Relaxed point defects in AsSb3Te6 (Cm)

Each is one defect in a periodic cell, named by the atoms that it adds and removes. Nearby atoms may have rearranged, and its site needn't be the most stable one. Unless it was free, the lattice is the bulk crystal's, which may come from another functional.

One Sb vacancy (As5Sb14Te30, charge -3), loosely relaxed in r2SCAN+rVV10:
49
Lattice="-0.8739 -8.4557 7.2805 -10.3111 6.3418 0.006 -9.4373 -6.3418 -7.2745" pbc="T T T"
Te -13.314 -4.269 -6.467
Sb -17.998 -2.152 -5.817
Sb -11.647 -6.32 -5.05
Sb -11.633 -2.088 -4.997
Te -16.418 -4.264 -4.355
Te -16.408 -0.026 -4.322
Te -9.791 -8.512 -3.567
Te -9.852 -4.253 -3.582
Te -9.887 -0.014 -3.595
Te -13.768 -6.357 -2.869
Te -13.82 2.169 -2.882
Te -13.829 -2.086 -2.814
As -18.432 -4.388 -2.314
As -7.977 -6.369 -2.15
As -8.21 -2.081 -2.104
Sb -12.174 -8.486 -1.459
Sb -12.184 4.313 -1.509
Sb -12.299 0.013 -1.389
Sb -12.289 -4.218 -1.347
Te -6.575 -8.457 -0.859
Te -16.872 -6.368 -0.913
Te -6.659 -4.206 -0.948
Te -6.617 -0.111 -0.9
Te -10.335 -6.347 -0.054
Te -10.296 -2.118 -0.061
Te -10.27 2.105 -0.056
Te -10.292 -10.582 -0.027
Te -14.208 -8.472 0.818
Te -3.894 -6.319 0.809
Te -3.834 -2.133 0.809
Te -14.192 -4.147 0.851
Sb -8.57 -4.238 1.438
Sb -8.505 -0.006 1.38
Sb -8.538 -12.668 1.509
Sb -8.561 -8.495 1.451
Sb -2.33 -4.294 2.116
Sb -12.678 -6.264 2.173
Te -7.018 -10.578 2.919
Te -6.975 -6.353 2.913
Te -6.962 -2.142 2.9
Te -10.626 -4.226 3.697
Te -10.6 -0.072 3.713
Te -4.179 -8.444 4.336
Te -4.356 -4.255 4.404
As -8.922 -6.127 5.016
As -8.876 -2.008 5.039
Sb -2.77 -6.425 5.764
Te -7.42 -4.263 6.39
Te -11.167 -2.12 7.228

One As vacancy (As4Sb15Te30, charge -3), loosely relaxed in r2SCAN+rVV10:
49
Lattice="-0.8739 -8.4557 7.2805 -10.3111 6.3418 0.006 -9.4373 -6.3418 -7.2745" pbc="T T T"
Te -13.365 -4.223 -6.468
Sb -17.964 -2.06 -5.757
Sb -11.658 -6.322 -5.033
Sb -11.662 -2.134 -5.022
Te -16.481 -0.045 -4.409
Te -16.424 -4.231 -4.342
Te -9.863 -8.421 -3.565
Te -9.927 -4.231 -3.588
Te -9.826 -0.041 -3.581
Te -13.806 -6.33 -2.859
Te -13.837 -2.1 -2.86
Te -13.802 2.122 -2.854
As -18.239 -4.17 -2.093
As -7.853 -2.076 -2.119
Sb -12.234 0.027 -1.455
Sb -12.21 4.193 -1.478
Sb -12.254 -8.478 -1.397
Sb -12.215 -4.243 -1.448
Te -16.955 -6.378 -0.908
Te -6.56 -4.175 -0.879
Te -16.883 -2.249 -0.855
Te -6.554 0.023 -0.897
Te -10.331 -6.353 -0.058
Te -10.304 -2.105 -0.067
Te -10.342 2.117 -0.074
Te -10.357 -10.574 -0.036
Te -14.222 -8.428 0.766
Te -3.953 -6.36 0.757
Te -3.871 -2.09 0.836
Te -14.143 -4.298 0.865
Sb -8.488 -4.239 1.315
Sb -8.536 -8.511 1.414
Sb -8.578 -12.787 1.52
Sb -8.605 0.001 1.464
Sb -12.425 -6.341 2.188
Sb -12.579 -2.078 2.171
Sb -2.175 -4.109 2.257
Te -6.974 -6.371 2.846
Te -7.03 -2.112 2.924
Te -6.973 -10.612 2.951
Te -10.71 -4.244 3.674
Te -10.748 -0.037 3.688
Te -4.37 -8.447 4.395
Te -4.355 -4.226 4.395
As -8.895 -6.291 5.014
As -8.899 -2.075 5.058
Sb -2.804 -6.35 5.829
Te -7.49 -4.278 6.334
Te -11.192 -2.109 7.238

One Te vacancy (As5Sb15Te29, charge +2), loosely relaxed in r2SCAN+rVV10:
49
Lattice="-0.8739 -8.4557 7.2805 -10.3111 6.3418 0.006 -9.4373 -6.3418 -7.2745" pbc="T T T"
Te -13.378 -4.274 -6.48
Sb -18.028 -2.123 -5.817
Sb -11.802 -6.368 -5.116
Sb -11.641 -2.036 -5.03
Te -16.398 -0.056 -4.362
Te -16.454 -4.241 -4.313
Te -9.818 -8.489 -3.566
Te -9.785 -4.306 -3.609
Te -9.919 -0.017 -3.613
Te -13.798 -6.345 -2.881
Te -13.79 -2.108 -2.871
Te -13.774 2.122 -2.872
As -8.239 -2.475 -2.405
As -7.937 -6.401 -2.202
As -18.328 -4.163 -2.15
Sb -12.218 -8.463 -1.463
Sb -12.23 -0.014 -1.464
Sb -12.151 4.184 -1.456
Sb -12.187 -4.197 -1.414
Te -6.649 -4.263 -0.996
Te -6.539 -8.459 -0.851
Te -16.834 -6.318 -0.875
Te -10.277 -10.574 -0.062
Te -10.3 -6.352 -0.054
Te -10.356 -2.149 -0.098
Te -10.333 2.116 -0.013
Te -14.184 -8.445 0.835
Te -3.957 -6.301 0.793
Te -14.3 -4.244 0.765
Te -3.868 -2.165 0.787
Sb -8.499 -12.717 1.411
Sb -8.577 -4.242 1.384
Sb -8.565 -8.467 1.468
Sb -8.553 0.01 1.615
Sb -12.85 -2.094 2.087
Sb -12.53 -6.388 2.214
Sb -2.19 -4.171 2.221
Te -7.019 -6.301 2.928
Te -7.031 -10.6 2.962
Te -6.984 -2.123 2.959
Te -10.577 -4.251 3.746
Te -10.53 -0.034 3.719
Te -4.37 -8.457 4.444
Te -4.358 -4.209 4.428
As -8.911 -5.943 5.011
As -8.794 -1.975 5.146
Sb -2.836 -6.33 5.887
Te -7.415 -4.173 6.407
Te -11.163 -2.087 7.232

One Te vacancy (As5Sb15Te29, charge -2), relaxed in r2SCAN+rVV10:
49
Lattice="-0.8739 -8.4557 7.2805 -10.3111 6.3418 0.006 -9.4373 -6.3418 -7.2745" pbc="T T T"
Te -13.391 -4.187 -6.427
Sb -18.125 -2.146 -5.754
Sb -11.903 -2.069 -5.122
Sb -11.704 -6.395 -5.038
Te -16.445 -0.007 -4.395
Te -16.455 -4.257 -4.312
Te -9.816 -4.115 -3.639
Te -9.694 0 -3.563
Te -9.974 -8.476 -3.529
Te -13.725 2.083 -2.972
Te -13.835 -2.112 -2.863
Te -13.771 -6.327 -2.813
As -7.953 -5.895 -2.37
As -7.969 -1.915 -2.242
As -18.147 -4.268 -2.003
Sb -12.184 -4.181 -1.461
Sb -12.227 0.02 -1.485
Sb -12.201 4.183 -1.52
Sb -12.373 -8.271 -1.11
Te -16.912 -6.478 -0.888
Te -6.487 -4.155 -0.92
Te -6.568 0.032 -0.869
Te -16.76 -2.32 -0.821
Te -10.272 -6.325 -0.12
Te -10.31 -10.54 -0.006
Te -10.283 -2.104 -0.042
Te -10.337 2.098 -0.029
Te -14.13 -4.374 0.798
Te -3.894 -2.095 0.831
Te -14.204 -0.065 0.784
Sb -8.572 -12.659 1.378
Sb -8.476 -8.475 1.403
Sb -8.457 -4.205 1.448
Sb -8.59 -0.009 1.499
Sb -12.58 -6.609 1.758
Sb -12.5 -2.049 2.206
Sb -2.239 -4.141 2.358
Te -6.969 -10.574 2.91
Te -6.932 -6.357 2.921
Te -7.012 -2.164 2.968
Te -10.659 -4.313 3.688
Te -10.795 -0.035 3.712
Te -4.345 -8.437 4.402
Te -4.396 -4.124 4.555
As -8.94 -6.363 5.002
As -9.051 -2.313 5.088
Sb -2.84 -6.279 5.858
Te -7.528 -4.211 6.45
Te -11.194 -2.136 7.219

One Te vacancy (As5Sb15Te29, charge -4), loosely relaxed in r2SCAN+rVV10:
49
Lattice="-0.8739 -8.4557 7.2805 -10.3111 6.3418 0.006 -9.4373 -6.3418 -7.2745" pbc="T T T"
Te -13.343 -4.163 -6.459
Sb -17.993 -2.164 -5.889
Sb -11.829 -6.304 -5.15
Te -16.486 -4.264 -4.41
Te -16.45 -0.034 -4.378
Te -9.942 -8.509 -3.644
Te -9.789 -4.269 -3.588
Sb -9.834 -0.161 -3.641
Te -13.664 -2.135 -2.955
Te -13.86 -6.313 -2.92
Te -13.805 2.04 -2.895
As -8.161 -2.011 -2.316
As -8.011 -6.182 -2.238
As -18.536 -4.211 -2.151
Sb -12.179 -0.125 -1.567
Sb -12.252 -4.182 -1.522
Sb -12.213 4.15 -1.498
Sb -12.34 -8.476 -1.426
Te -16.992 -6.313 -0.972
Te -6.67 -0.071 -0.963
Te -6.537 -4.365 -0.87
Te -16.95 -2.285 -0.925
Te -10.343 -10.594 -0.095
Te -10.298 -6.379 -0.078
Te -10.332 -2.172 -0.074
Te -10.337 2.062 -0.073
Te -14.243 -8.423 0.792
Te -3.952 -6.431 0.8
Te -14.183 -4.284 0.806
Te -3.937 -2.153 0.771
Sb -8.641 -12.716 1.427
Sb -8.602 -8.507 1.383
Sb -8.571 -4.332 1.445
Sb -8.585 -0.027 1.455
Sb -12.617 -6.45 2.113
Sb -2.244 -4.26 2.242
Sb -12.588 -2.115 2.203
Te -7.049 -10.635 2.883
Te -7.033 -6.441 2.907
Te -6.984 -2.158 2.921
Te -10.706 -4.323 3.679
Te -10.788 -0.055 3.661
Te -4.384 -8.513 4.388
Te -4.441 -4.224 4.454
As -9.2 -6.695 4.812
As -8.797 -2.15 5.146
Sb -2.891 -6.367 5.891
Te -7.391 -4.133 6.461
Te -11.245 -2.139 7.192

One Te vacancy (As5Sb15Te29, charge -1, atomic moments summing to 0.5 μB), loosely relaxed in r2SCAN+rVV10:
49
Lattice="-0.8739 -8.4557 7.2805 -10.3111 6.3418 0.006 -9.4373 -6.3418 -7.2745" pbc="T T T"
Te -13.355 -4.175 -6.438
Sb -18.169 -2.152 -5.78
Sb -11.68 -2.126 -5.113
Sb -11.71 -6.392 -5.025
Te -16.468 0.015 -4.391
Te -16.447 -4.235 -4.345
Te -9.826 -4.198 -3.606
Te -9.73 -0.023 -3.577
Te -10.005 -8.471 -3.542
Te -13.723 2.088 -2.977
Te -13.811 -2.113 -2.905
Te -13.777 -6.337 -2.799
As -7.874 -6.027 -2.272
As -7.971 -1.936 -2.223
As -18.114 -4.225 -2.06
Sb -12.197 -4.206 -1.451
Sb -12.246 -0.016 -1.501
Sb -12.22 4.204 -1.48
Sb -12.351 -8.361 -1.138
Te -16.92 -6.407 -0.887
Te -6.478 -4.17 -0.921
Te -6.568 0.016 -0.866
Te -16.749 -2.235 -0.842
Te -10.278 -6.307 -0.099
Te -10.305 -10.541 -0.046
Te -10.291 -2.098 -0.045
Te -10.344 2.102 -0.04
Te -3.91 -6.378 0.776
Te -14.141 -4.333 0.812
Te -3.92 -2.109 0.817
Sb -8.569 -12.675 1.396
Sb -8.483 -8.465 1.417
Sb -8.494 -4.216 1.439
Sb -8.609 -0.021 1.494
Sb -12.534 -6.486 1.938
Sb -12.523 -2.051 2.206
Sb -2.261 -4.162 2.313
Te -6.979 -10.577 2.91
Te -6.95 -6.344 2.915
Te -7.044 -2.143 2.967
Te -10.675 -4.301 3.684
Te -10.787 -0.023 3.702
Te -4.356 -8.435 4.403
Te -4.38 -4.133 4.54
As -8.906 -6.338 5.038
As -9.076 -2.28 5.052
Sb -2.844 -6.309 5.84
Te -7.558 -4.217 6.416
Te -11.212 -2.131 7.209

One Te vacancy (As5Sb15Te29, charge -3, atomic moments summing to 0.5 μB), loosely relaxed in r2SCAN+rVV10:
49
Lattice="-0.8739 -8.4557 7.2805 -10.3111 6.3418 0.006 -9.4373 -6.3418 -7.2745" pbc="T T T"
Te -13.374 -4.147 -6.434
Sb -18.122 -2.121 -5.748
Sb -11.825 -1.999 -5.124
Sb -11.728 -6.376 -5.048
Te -16.419 -0.032 -4.418
Te -16.441 -4.21 -4.336
Te -9.785 -4.15 -3.59
Te -9.689 -0.003 -3.567
Te -10.029 -8.47 -3.537
Te -13.734 2.053 -2.996
Te -13.79 -2.121 -2.867
Te -13.771 -6.33 -2.813
As -7.993 -5.961 -2.267
As -7.975 -1.964 -2.255
As -18.153 -4.208 -2.034
Sb -12.205 -0.006 -1.473
Sb -12.214 4.183 -1.518
Sb -12.168 -4.21 -1.436
Sb -12.406 -8.357 -1.169
Te -16.945 -6.417 -0.921
Te -6.486 -4.196 -0.913
Te -6.562 0.015 -0.877
Te -16.748 -2.255 -0.841
Te -10.198 -6.306 -0.105
Te -10.296 -10.53 -0.009
Te -10.28 -2.102 -0.033
Te -10.338 2.097 -0.046
Te -14.144 -4.365 0.806
Te -3.902 -2.101 0.789
Te -14.22 -0.051 0.776
Sb -8.557 -12.69 1.397
Sb -8.47 -8.458 1.404
Sb -8.508 -4.241 1.475
Sb -8.559 -0.018 1.496
Sb -12.714 -6.672 1.845
Sb -12.529 -2.063 2.217
Sb -2.223 -4.147 2.323
Te -6.949 -10.592 2.896
Te -6.939 -6.346 2.928
Te -6.981 -2.129 2.957
Te -10.656 -4.321 3.672
Te -10.786 -0.02 3.692
Te -4.358 -8.427 4.416
Te -4.401 -4.111 4.567
As -8.966 -6.377 5.049
As -9.042 -2.294 5.055
Sb -2.825 -6.281 5.864
Te -7.514 -4.162 6.474
Te -11.208 -2.124 7.2

One interstitial Sb atom (As5Sb16Te30, charge +1), loosely relaxed in r2SCAN+rVV10:
51
Lattice="-0.8739 -8.4557 7.2805 -10.3111 6.3418 0.006 -9.4373 -6.3418 -7.2745" pbc="T T T"
Te -13.347 -4.261 -6.496
Sb -17.992 -2.143 -5.84
Sb -11.701 -2.058 -5.102
Sb -11.596 -6.226 -5.025
Te -16.427 -4.288 -4.367
Te -16.457 0.009 -4.39
Te -9.848 -8.517 -3.632
Te -9.891 -4.206 -3.634
Te -13.823 -6.334 -2.93
Te -13.848 -2.063 -2.93
Te -13.63 2.03 -2.936
As -8.178 -6.511 -2.373
As -18.278 -4.288 -2.231
As -8.048 -1.685 -2.131
Sb -5.589 -2.705 -1.59
Sb -12.24 -8.483 -1.531
Sb -12.371 -4.21 -1.518
Sb -12.114 -0.104 -1.466
Sb -12.047 4.171 -1.406
Te -6.705 -8.536 -1.012
Te -16.858 -6.368 -0.917
Te -6.626 0.216 -0.842
Te -6.47 -5.179 -0.601
Te -10.373 -6.31 -0.195
Te -10.359 -10.585 -0.117
Te -10.236 -2.172 -0.1
Te -10.288 2.046 -0.025
Te -14.271 -8.428 0.721
Te -14.331 -4.152 0.713
Te -3.815 -2.229 0.848
Te -14.005 -0.1 0.884
Sb -8.77 -8.428 1.296
Sb -8.583 -12.682 1.403
Sb -8.514 -4.288 1.487
Sb -8.605 -0.065 1.526
Sb -12.618 -6.366 2.026
Sb -2.154 -4.331 2.245
Sb -12.503 -2.204 2.189
Te -7.094 -10.465 2.757
Te -6.943 -2.189 2.905
Te -7.071 -6.421 2.968
Te -10.9 -8.358 3.511
Te -10.602 -4.244 3.715
Te -10.699 -0.129 3.718
Te -4.291 -8.545 4.397
Te -4.377 -4.279 4.361
As -8.878 -2.132 5.043
As -8.866 -6.118 5.08
Sb -2.848 -6.391 5.812
Te -7.412 -4.234 6.394
Te -11.164 -2.115 7.21

One interstitial Sb atom (As5Sb16Te30, charge +3), loosely relaxed in r2SCAN+rVV10:
51
Lattice="-0.8739 -8.4557 7.2805 -10.3111 6.3418 0.006 -9.4373 -6.3418 -7.2745" pbc="T T T"
Te -13.212 -4.383 -6.544
Sb -18.304 -2.091 -5.859
Sb -14.841 -2.154 -5.518
Sb -11.59 -6.351 -4.983
Sb -11.311 -2.082 -4.913
Te -16.533 -4.343 -4.361
Te -16.597 0.022 -4.293
Te -9.869 -8.497 -3.531
Te -9.819 -4.28 -3.545
Te -9.748 -0.023 -3.507
Te -13.785 -6.338 -2.859
Te -13.652 -2.15 -2.78
Te -13.794 2.124 -2.84
As -7.873 -2.059 -2.177
As -18.249 -4.094 -2.132
As -7.97 -6.302 -2.016
Sb -12.298 -8.487 -1.447
Sb -12.158 -4.371 -1.359
Sb -12.205 0.073 -1.372
Sb -12.301 4.253 -1.436
Te -6.509 -8.46 -0.852
Te -16.889 -6.282 -0.895
Te -6.526 -0.048 -0.907
Te -6.521 -4.278 -0.826
Te -10.286 -10.54 -0.06
Te -10.302 -2.159 -0.06
Te -10.375 2.121 -0.073
Te -10.302 -6.381 0.031
Te -3.905 -6.341 0.819
Te -3.925 -2.11 0.831
Te -14.149 -8.267 0.856
Te -14.142 -4.261 0.882
Sb -8.659 -0.097 1.338
Sb -8.611 -12.659 1.411
Sb -8.495 -8.503 1.503
Sb -8.58 -4.251 1.488
Sb -2.33 -4.16 2.194
Sb -12.522 -2.083 2.204
Sb -12.411 -6.22 2.358
Te -6.95 -10.606 2.931
Te -6.975 -6.377 2.93
Te -7.047 -2.087 2.912
Te -10.687 -4.203 3.739
Te -10.662 0.018 3.654
Te -4.357 -8.408 4.374
Te -4.415 -4.213 4.403
As -8.938 -1.824 5
As -8.806 -6.342 5.05
Sb -2.751 -6.315 5.726
Te -7.543 -4.21 6.298
Te -0.902 -8.405 7.203

One interstitial Sb atom (As5Sb16Te30, charge +5), loosely relaxed in r2SCAN+rVV10:
51
Lattice="-0.8739 -8.4557 7.2805 -10.3111 6.3418 0.006 -9.4373 -6.3418 -7.2745" pbc="T T T"
Te -13.366 -4.181 -6.459
Sb -17.997 -2.197 -5.942
Sb -11.929 -1.948 -5.168
Sb -11.722 -6.235 -5.067
Te -16.455 -4.278 -4.364
Te -16.375 -0.088 -4.447
Te -10.127 -4.178 -3.838
Te -9.784 -8.549 -3.58
Te -9.741 -0.062 -3.536
Te -13.9 -6.325 -2.878
Te -13.932 -2.044 -2.857
Te -13.772 2.122 -2.804
As -7.924 -6.963 -2.525
As -18.398 -4.37 -2.243
As -7.84 -1.663 -2.249
Sb -12.324 -8.477 -1.491
Sb -12.477 -4.204 -1.475
Sb -12.209 -0.069 -1.458
Sb -12.189 4.167 -1.473
Sb -8.813 -4.469 -1.313
Te -16.882 -2.266 -0.921
Te -16.88 -6.33 -0.841
Te -6.471 0.135 -0.827
Te -5.928 -3.873 -0.387
Te -10.33 -10.542 -0.029
Te -10.473 -6.425 -0.043
Te -10.36 -2.201 -0.038
Te -10.287 2.036 0.01
Te -14.374 -8.347 0.734
Te -3.986 -2.257 0.79
Te -14.202 -4.229 0.913
Te -14.195 -0.101 0.881
Sb -8.604 -12.722 1.385
Sb -8.571 -8.496 1.418
Sb -8.518 -0.017 1.488
Sb -8.262 -4.217 1.826
Sb -2.309 -4.389 2.196
Sb -12.584 -6.274 2.28
Sb -12.529 -2.177 2.276
Te -7.021 -10.528 2.945
Te -6.907 -6.428 3.064
Te -6.898 -2.072 3.117
Te -10.694 -4.305 3.752
Te -10.668 -0.03 3.751
Te -4.38 -4.305 4.427
Te -4.295 -8.474 4.462
As -8.837 -6.276 5.128
As -8.793 -2.046 5.203
Sb -2.743 -6.353 5.847
Te -7.411 -4.244 6.416
Te -11.167 -2.115 7.267

One interstitial Sb atom (As5Sb16Te30, charge -1), relaxed in r2SCAN+rVV10:
51
Lattice="-0.8739 -8.4557 7.2805 -10.3111 6.3418 0.006 -9.4373 -6.3418 -7.2745" pbc="T T T"
Te -13.48 -4.11 -6.5
Sb -18.14 -2.067 -5.898
Sb -11.775 -6.258 -5.089
Sb -11.644 -2.126 -5.02
Te -16.505 -4.109 -4.352
Te -16.502 0.065 -4.304
Te -10.04 -8.29 -3.683
Te -9.827 -4.202 -3.564
Te -9.871 -0.119 -3.525
Te -13.84 -6.222 -2.825
Te -13.827 -2.129 -2.827
Te -13.812 2.156 -2.843
As -18.401 -4.002 -2.28
As -7.919 -6.115 -2.194
As -8.029 -2.059 -2.137
Sb -12.151 -4.202 -1.464
Sb -12.269 -8.398 -1.415
Sb -12.342 0.015 -1.421
Sb -12.213 4.313 -1.406
Te -6.66 -8.252 -0.907
Te -6.589 -0.032 -0.853
Te -6.533 -4.184 -0.829
Te -16.566 -7.812 -0.735
Sb -16.685 -5.045 -0.468
Te -10.405 -10.507 -0.063
Te -10.343 -6.317 -0.021
Te -10.338 -2.045 0.023
Te -10.377 2.141 -0.026
Te -3.95 -2.055 0.834
Te -3.934 -6.32 0.858
Te -14.013 -8.404 0.994
Te -14.003 -4.161 0.962
Sb -8.466 -12.477 1.44
Sb -8.661 -8.426 1.442
Sb -8.603 -4.219 1.435
Sb -8.614 0.051 1.49
Sb -12.407 -6.294 2.343
Sb -2.257 -4.107 2.279
Sb -12.471 -2.018 2.28
Te -7.028 -6.385 2.911
Te -7.051 -2.108 2.875
Te -7.068 -10.519 3.05
Te -10.759 -4.255 3.707
Te -10.649 0.101 3.805
Te -4.378 -8.416 4.409
Te -4.465 -4.119 4.427
As -9.032 -2.247 4.884
As -8.882 -6.505 5.03
Sb -2.917 -6.269 5.851
Te -7.621 -4.493 6.29
Te -0.974 -8.357 7.192

One interstitial Sb atom (As5Sb16Te30, charge -3), relaxed in r2SCAN+rVV10:
51
Lattice="-0.8739 -8.4557 7.2805 -10.3111 6.3418 0.006 -9.4373 -6.3418 -7.2745" pbc="T T T"
Te -13.536 -3.998 -6.558
Sb -18.182 -2.129 -6.014
Sb -11.942 -6.187 -5.09
Sb -11.638 -2.127 -5.041
Te -16.459 -4.077 -4.422
Te -16.538 -0.14 -4.406
Te -10.306 -8.25 -3.823
Te -10.048 -4.318 -3.613
Te -9.808 -0.141 -3.582
Te -14.004 -6.244 -2.799
Te -13.788 -2.183 -2.787
Te -13.795 1.964 -2.831
As -18.311 -3.489 -2.555
As -7.92 -7.25 -2.433
As -7.741 -1.955 -1.954
Sb -12.155 -0.134 -1.454
Sb -12.341 4.127 -1.48
Sb -12.379 -8.446 -1.42
Sb -12.221 -4.32 -1.355
Te -6.668 -4.147 -0.866
Te -17.018 -6.815 -0.74
Te -6.378 0.061 -0.703
Te -6.079 -7.233 -0.547
Sb -16.688 -3.825 -0.49
Te -10.482 -10.564 -0.079
Te -10.329 -6.482 -0.042
Te -10.396 2.077 -0.035
Te -10.27 -2.158 0.051
Te -4.06 -2.13 0.755
Te -14.181 -8.407 0.915
Te -13.93 -4.248 1.037
Te -13.911 -0.121 1.011
Sb -8.393 -8.738 1.38
Sb -8.544 -4.336 1.41
Sb -8.779 -12.821 1.454
Sb -8.618 0.013 1.522
Sb -2.306 -4.104 2.224
Sb -12.359 -6.495 2.272
Sb -12.256 -2.092 2.411
Te -7.031 -6.466 2.993
Te -7.074 -2.128 2.956
Te -7.054 -10.7 3.121
Te -10.672 -4.405 3.798
Te -10.683 0.112 3.797
Te -4.373 -8.492 4.393
Te -4.528 -4.168 4.362
As -9.05 -2.173 4.992
As -8.78 -6.36 5.103
Sb -2.968 -6.284 5.798
Te -7.563 -4.234 6.341
Te -1.063 -8.406 7.19

One interstitial Sb atom (As5Sb16Te30, charge +2, atomic moments summing to 0.6 μB), loosely relaxed in r2SCAN+rVV10:
51
Lattice="-0.8739 -8.4557 7.2805 -10.3111 6.3418 0.006 -9.4373 -6.3418 -7.2745" pbc="T T T"
Te -13.338 -4.264 -6.484
Sb -17.981 -2.152 -5.85
Sb -11.712 -2.08 -5.112
Sb -11.578 -6.228 -5.025
Te -16.429 -4.292 -4.369
Te -16.448 -0.015 -4.403
Te -9.832 -8.537 -3.628
Te -9.869 -4.226 -3.638
Te -13.802 -6.346 -2.927
Te -13.833 -2.081 -2.919
Te -13.628 2.03 -2.93
As -8.143 -6.511 -2.404
As -18.294 -4.266 -2.242
As -8.176 -1.671 -2.185
Sb -5.478 -2.625 -1.633
Sb -12.221 -8.486 -1.533
Sb -12.327 -4.219 -1.54
Sb -12.134 -0.095 -1.443
Sb -12.019 4.18 -1.393
Te -6.693 -8.532 -1.004
Te -16.853 -6.382 -0.92
Te -6.717 0.182 -0.874
Te -6.506 -5.06 -0.611
Te -10.364 -6.323 -0.178
Te -10.361 -10.588 -0.106
Te -10.255 -2.161 -0.094
Te -10.305 2.046 -0.024
Te -14.24 -8.439 0.729
Te -14.259 -4.208 0.731
Te -3.836 -2.217 0.854
Te -14.064 -0.124 0.866
Sb -8.737 -8.425 1.302
Sb -8.571 -12.686 1.39
Sb -8.536 -4.279 1.491
Sb -8.628 -0.057 1.543
Sb -12.589 -6.333 2.012
Sb -2.189 -4.35 2.232
Sb -12.515 -2.189 2.217
Te -7.081 -10.501 2.724
Te -6.979 -2.175 2.918
Te -7.076 -6.408 2.957
Te -10.812 -8.384 3.59
Te -10.664 -4.255 3.701
Te -10.72 -0.117 3.73
Te -4.315 -8.543 4.42
Te -4.366 -4.282 4.372
As -8.911 -6.127 5.056
As -8.845 -2.099 5.073
Sb -2.831 -6.379 5.828
Te -7.425 -4.241 6.385
Te -11.172 -2.131 7.219

One interstitial Sb atom (As5Sb16Te30, charge +4, atomic moments summing to 0.6 μB), loosely relaxed in r2SCAN+rVV10:
51
Lattice="-0.8739 -8.4557 7.2805 -10.3111 6.3418 0.006 -9.4373 -6.3418 -7.2745" pbc="T T T"
Te -13.385 -4.188 -6.477
Sb -17.997 -2.186 -5.918
Sb -11.89 -1.985 -5.16
Sb -11.755 -6.308 -5.131
Te -16.45 -4.265 -4.357
Te -16.375 -0.068 -4.423
Te -10.121 -4.213 -3.827
Te -9.83 -8.559 -3.605
Te -9.753 -0.049 -3.53
Te -13.894 -6.322 -2.889
Te -13.901 -2.069 -2.876
Te -13.809 2.126 -2.793
As -7.943 -6.96 -2.542
As -7.858 -1.669 -2.253
As -18.392 -4.344 -2.245
Sb -12.314 -8.447 -1.475
Sb -12.417 -4.218 -1.495
Sb -12.22 -0.071 -1.44
Sb -12.206 4.173 -1.446
Sb -8.688 -4.449 -1.341
Te -16.897 -2.259 -0.923
Te -16.882 -6.31 -0.834
Te -6.472 0.091 -0.828
Te -5.932 -4.059 -0.384
Te -10.328 -10.542 -0.036
Te -10.449 -6.402 -0.041
Te -10.355 -2.175 -0.01
Te -10.3 2.047 0.021
Te -14.365 -8.358 0.757
Te -3.971 -2.21 0.833
Te -3.897 -6.452 0.872
Te -14.185 -4.24 0.902
Sb -8.624 -12.7 1.408
Sb -8.583 -8.503 1.432
Sb -8.527 -0.019 1.501
Sb -8.243 -4.207 1.801
Sb -2.336 -4.332 2.206
Sb -12.575 -6.278 2.283
Sb -12.523 -2.166 2.264
Te -7.001 -10.53 2.954
Te -6.915 -6.421 3.055
Te -6.883 -2.065 3.104
Te -10.69 -4.31 3.752
Te -10.662 -0.035 3.756
Te -4.389 -4.282 4.427
Te -4.312 -8.473 4.46
As -8.854 -6.257 5.119
As -8.811 -2.003 5.19
Sb -2.766 -6.352 5.827
Te -7.43 -4.235 6.424
Te -11.162 -2.113 7.251

One interstitial Sb atom (As5Sb16Te30, charge -2, atomic moments summing to 0.6 μB), loosely relaxed in r2SCAN+rVV10:
51
Lattice="-0.8739 -8.4557 7.2805 -10.3111 6.3418 0.006 -9.4373 -6.3418 -7.2745" pbc="T T T"
Te -13.496 -4.006 -6.536
Sb -18.146 -2.134 -6.018
Sb -11.901 -6.195 -5.104
Sb -11.597 -2.15 -5.045
Te -16.42 -4.108 -4.416
Te -16.515 -0.143 -4.409
Te -10.278 -8.271 -3.812
Te -10.004 -4.327 -3.608
Te -9.813 -0.096 -3.537
Te -13.963 -6.266 -2.835
Te -13.761 -2.148 -2.828
Te -13.836 1.993 -2.815
As -18.31 -3.525 -2.581
As -7.89 -7.276 -2.447
As -7.759 -1.995 -1.947
Sb -12.339 4.142 -1.47
Sb -12.342 -8.451 -1.414
Sb -12.233 -4.314 -1.405
Sb -12.208 -0.103 -1.418
Te -16.936 -6.829 -0.75
Te -6.651 -4.186 -0.84
Te -6.409 0.056 -0.716
Te -5.984 -7.334 -0.61
Sb -16.872 -3.852 -0.362
Te -10.45 -10.569 -0.077
Te -10.346 -6.456 -0.033
Te -10.293 -2.151 0.034
Te -10.386 2.096 -0.025
Te -4.057 -2.109 0.762
Te -14.157 -8.445 0.921
Te -14.014 -4.268 0.954
Te -13.949 -0.1 1.028
Sb -8.548 -4.306 1.41
Sb -8.747 -12.834 1.46
Sb -8.56 -8.626 1.54
Sb -8.615 0.012 1.507
Sb -12.418 -6.472 2.25
Sb -2.313 -4.082 2.231
Sb -12.28 -2.105 2.386
Te -7.069 -2.127 2.93
Te -7.032 -6.441 2.97
Te -7.076 -10.677 3.11
Te -10.681 -4.373 3.791
Te -10.696 0.053 3.781
Te -4.373 -8.48 4.393
Te -4.518 -4.17 4.373
As -9.042 -2.161 4.971
As -8.788 -6.329 5.106
Sb -2.958 -6.291 5.8
Te -7.542 -4.232 6.331
Te -1.02 -8.411 7.188
